Relaxed structures: ZrNiGe

In ZrNiGe, one Ge atom in 8 was replaced by B, P or Sb. All runs used one cell of 24 atoms, in which the atoms and the lattice relaxed.

ZrNiGe (F-43m), relaxed in r2SCAN+SOC:
{"group": "F-43m", "cell": {"a": 5.857}, "sites": [["Ge", "4b", 0, 0, 0.5], ["Ni", "4d", 0.25, 0.25, 0.75], ["Zr", "4a", 0, 0, 0]]}

B substituting for Ge in ZrNiGe (F-43m), 1 in 8, relaxed in r2SCAN:
{"group": "F-43m", "cell": {"a": 11.648}, "sites": [["B", "4d", 0.25, 0.25, 0.75], ["Ge", "4c", 0.25, 0.25, 0.25], ["Ge", "24f", 0, 0, 0.2497], ["Ni", "16e", 0.125, 0.125, 0.125], ["Ni", "16e", 0.1263, 0.1263, 0.6263], ["Zr", "4a", 0, 0, 0], ["Zr", "4b", 0, 0, 0.5], ["Zr", "24g", 0.0069, 0.25, 0.75]]}

B substituting for Ge in ZrNiGe (F-43m), 1 in 8, relaxed in PBEsol:
{"group": "F-43m", "cell": {"a": 11.575}, "sites": [["B", "4d", 0.25, 0.25, 0.75], ["Ge", "4c", 0.25, 0.25, 0.25], ["Ge", "24f", 0, 0, 0.2498], ["Ni", "16e", 0.1251, 0.1251, 0.1251], ["Ni", "16e", 0.1265, 0.1265, 0.6265], ["Zr", "4a", 0, 0, 0], ["Zr", "4b", 0, 0, 0.5], ["Zr", "24g", 0.0066, 0.25, 0.75]]}

B substituting for Ge in ZrNiGe (F-43m), 1 in 8, relaxed in r2SCAN+SOC:
{"group": "F-43m", "cell": {"a": 11.648}, "sites": [["B", "4d", 0.25, 0.25, 0.75], ["Ge", "4c", 0.25, 0.25, 0.25], ["Ge", "24f", 0, 0, 0.2497], ["Ni", "16e", 0.125, 0.125, 0.125], ["Ni", "16e", 0.1263, 0.1263, 0.6263], ["Zr", "4a", 0, 0, 0], ["Zr", "4b", 0, 0, 0.5], ["Zr", "24g", 0.0069, 0.25, 0.75]]}

P substituting for Ge in ZrNiGe (F-43m), 1 in 8, relaxed in r2SCAN:
{"group": "F-43m", "cell": {"a": 11.678}, "sites": [["Ge", "4c", 0.25, 0.25, 0.25], ["Ge", "24f", 0, 0, 0.2494], ["Ni", "16e", 0.1253, 0.1253, 0.1253], ["Ni", "16e", 0.1271, 0.1271, 0.6271], ["P", "4d", 0.25, 0.25, 0.75], ["Zr", "4a", 0, 0, 0], ["Zr", "4b", 0, 0, 0.5], ["Zr", "24g", 0, 0.25, 0.75]]}

P substituting for Ge in ZrNiGe (F-43m), 1 in 8, relaxed in PBEsol:
{"group": "F-43m", "cell": {"a": 11.604}, "sites": [["Ge", "4c", 0.25, 0.25, 0.25], ["Ge", "24f", 0, 0, 0.2495], ["Ni", "16e", 0.1253, 0.1253, 0.1253], ["Ni", "16e", 0.1273, 0.1273, 0.6273], ["P", "4d", 0.25, 0.25, 0.75], ["Zr", "4a", 0, 0, 0], ["Zr", "4b", 0, 0, 0.5], ["Zr", "24g", 0.0002, 0.25, 0.75]]}

P substituting for Ge in ZrNiGe (F-43m), 1 in 8, relaxed in r2SCAN+SOC:
{"group": "F-43m", "cell": {"a": 11.677}, "sites": [["Ge", "4c", 0.25, 0.25, 0.25], ["Ge", "24f", 0, 0, 0.2494], ["Ni", "16e", 0.1253, 0.1253, 0.1253], ["Ni", "16e", 0.1271, 0.1271, 0.6271], ["P", "4d", 0.25, 0.25, 0.75], ["Zr", "4a", 0, 0, 0], ["Zr", "4b", 0, 0, 0.5], ["Zr", "24g", 0, 0.25, 0.25]]}

Sb substituting for Ge in ZrNiGe (F-43m), 1 in 8, relaxed in r2SCAN:
{"group": "F-43m", "cell": {"a": 11.779}, "sites": [["Ge", "4c", 0.25, 0.25, 0.25], ["Ge", "24f", 0, 0, 0.2502], ["Ni", "16e", 0.1235, 0.1235, 0.6235], ["Ni", "16e", 0.1249, 0.1249, 0.1249], ["Sb", "4d", 0.25, 0.25, 0.75], ["Zr", "4a", 0, 0, 0], ["Zr", "4b", 0, 0, 0.5], ["Zr", "24g", 0.0047, 0.25, 0.25]]}

Sb substituting for Ge in ZrNiGe (F-43m), 1 in 8, relaxed in PBEsol:
{"group": "F-43m", "cell": {"a": 11.704}, "sites": [["Ge", "4c", 0.25, 0.25, 0.25], ["Ge", "24f", 0, 0, 0.2501], ["Ni", "16e", 0.1235, 0.1235, 0.6235], ["Ni", "16e", 0.1249, 0.1249, 0.1249], ["Sb", "4d", 0.25, 0.25, 0.75], ["Zr", "4a", 0, 0, 0], ["Zr", "4b", 0, 0, 0.5], ["Zr", "24g", 0.0045, 0.25, 0.25]]}

Sb substituting for Ge in ZrNiGe (F-43m), 1 in 8, relaxed in r2SCAN+SOC:
{"group": "F-43m", "cell": {"a": 11.779}, "sites": [["Ge", "4c", 0.25, 0.25, 0.25], ["Ge", "24f", 0, 0, 0.2502], ["Ni", "16e", 0.1235, 0.1235, 0.6235], ["Ni", "16e", 0.1249, 0.1249, 0.1249], ["Sb", "4d", 0.25, 0.25, 0.75], ["Zr", "4a", 0, 0, 0], ["Zr", "4b", 0, 0, 0.5], ["Zr", "24g", 0.0047, 0.25, 0.25]]}
